Relaxed surfaces of CdSO4 (Pmn21)

Miller indices refer to the conventional cell with roughly a = 6.5 Å, b = 4.7 Å, c = 4.7 Å. A slab's termination, or an adsorbate's site, needn't be the most stable one. Unless it was free, the lattice is the bulk crystal's, which may come from another functional.

A (011) slab (8 Cd, 32 O and 8 S atoms), relaxed in r2SCAN with the first 20 atoms held:
48
Lattice="6.5771 0 0 0 6.6844 0 0 0 27.1135" pbc="T T F"
O 2.107 1.111 11.414
O 4.47 1.111 11.414
Cd 0 0.418 11.74
S 0 3.924 11.757
O 1.181 4.829 11.792
O 5.396 4.829 11.792
S 3.289 1.14 12.319
Cd 3.289 4.499 12.483
O 0 2.997 12.908
O 3.289 2.36 13.144
O 3.289 6.668 13.239
O 0 6.429 13.874
O 2.107 4.432 14.756
O 4.47 4.432 14.756
S 0 0.561 15.099
O 1.181 1.466 15.134
O 5.396 1.466 15.134
Cd 0 3.74 15.082
S 3.289 4.462 15.661
Cd 3.289 1.136 15.825
O 0 6.283 7.264
O 2.109 4.314 8.064
O 4.468 4.314 8.064
O 1.193 1.463 8.331
O 5.385 1.463 8.331
S 0 0.567 8.351
Cd 0 4.182 8.493
S 3.289 4.45 8.936
Cd 3.289 1.235 9.185
O 0 6.439 9.628
O 3.289 5.737 9.665
O 3.289 3.379 9.983
O 0 3.12 10.529
O 0 6.327 16.265
O 3.289 5.665 16.516
O 3.289 3.305 16.598
O 0 3.268 17.232
O 2.109 1.028 18.07
O 4.468 1.028 18.07
Cd 0 0.509 18.379
S 0 3.821 18.601
O 1.157 4.756 18.802
O 5.42 4.756 18.802
Cd 3.289 4.349 18.863
S 3.289 1.035 19.004
O 0 2.699 19.535
O 3.289 2.271 19.798
O 3.289 6.523 19.845

A (010) slab (6 Cd, 24 O and 6 S atoms), relaxed in r2SCAN:
36
Lattice="4.7411 0 0 0 6.5771 0 0 0 27.2077" pbc="T T F"
O 4.397 2.095 7.287
O 4.397 4.482 7.287
Cd 4.471 0 7.791
S 0.119 3.289 8.054
O 1.578 3.289 8.202
O 1.978 0 8.316
O 4.282 3.289 9.424
S 2.17 0 9.791
O 3.646 0 9.997
O 1.538 1.176 10.415
Cd 2.318 3.289 10.421
O 1.538 5.401 10.415
Cd 4.652 0 12.103
O 3.975 2.11 12.113
O 3.975 4.467 12.113
O 1.332 3.289 12.593
S 4.603 3.289 12.761
O 1.963 0 12.992
O 4.334 3.289 14.215
S 2.233 0 14.447
O 3.702 0 14.614
O 1.604 1.178 15.095
Cd 2.282 3.289 15.104
O 1.604 5.399 15.095
Cd 4.689 0 16.786
O 3.908 2.113 16.792
O 3.908 4.464 16.792
O 1.276 3.289 17.211
S 4.54 3.289 17.416
O 1.911 0 17.784
O 4.348 3.289 18.892
O 3.948 0 19.005
S 2.489 0 19.154
Cd 2.1 3.289 19.417
O 2.026 1.194 19.92
O 2.026 5.383 19.92

A (100) slab (4 Cd, 16 O and 4 S atoms), relaxed in r2SCAN:
24
Lattice="4.712 0 0 0 4.7411 0 0 0 26.6081" pbc="T T F"
O 3.894 1.54 7.196
O 1.736 2 8.243
O 3.388 3.699 8.241
S 3.203 2.225 8.286
Cd 0.587 0.116 8.445
O 3.765 1.674 9.569
O 0.941 4.014 10.478
O 1.4 1.373 11.651
Cd 4.044 2.385 11.655
O 3.031 4.381 11.675
S 1.582 4.649 11.665
O 0.918 4.03 12.843
O 3.794 1.659 13.765
O 1.681 2.011 14.933
S 3.13 2.278 14.943
Cd 0.668 0.014 14.954
O 3.312 3.744 14.957
O 3.771 1.643 16.13
O 0.947 4.045 17.039
Cd 4.125 2.486 18.163
S 1.509 4.596 18.323
O 1.324 1.329 18.367
O 2.976 4.371 18.365
O 0.818 3.91 19.413
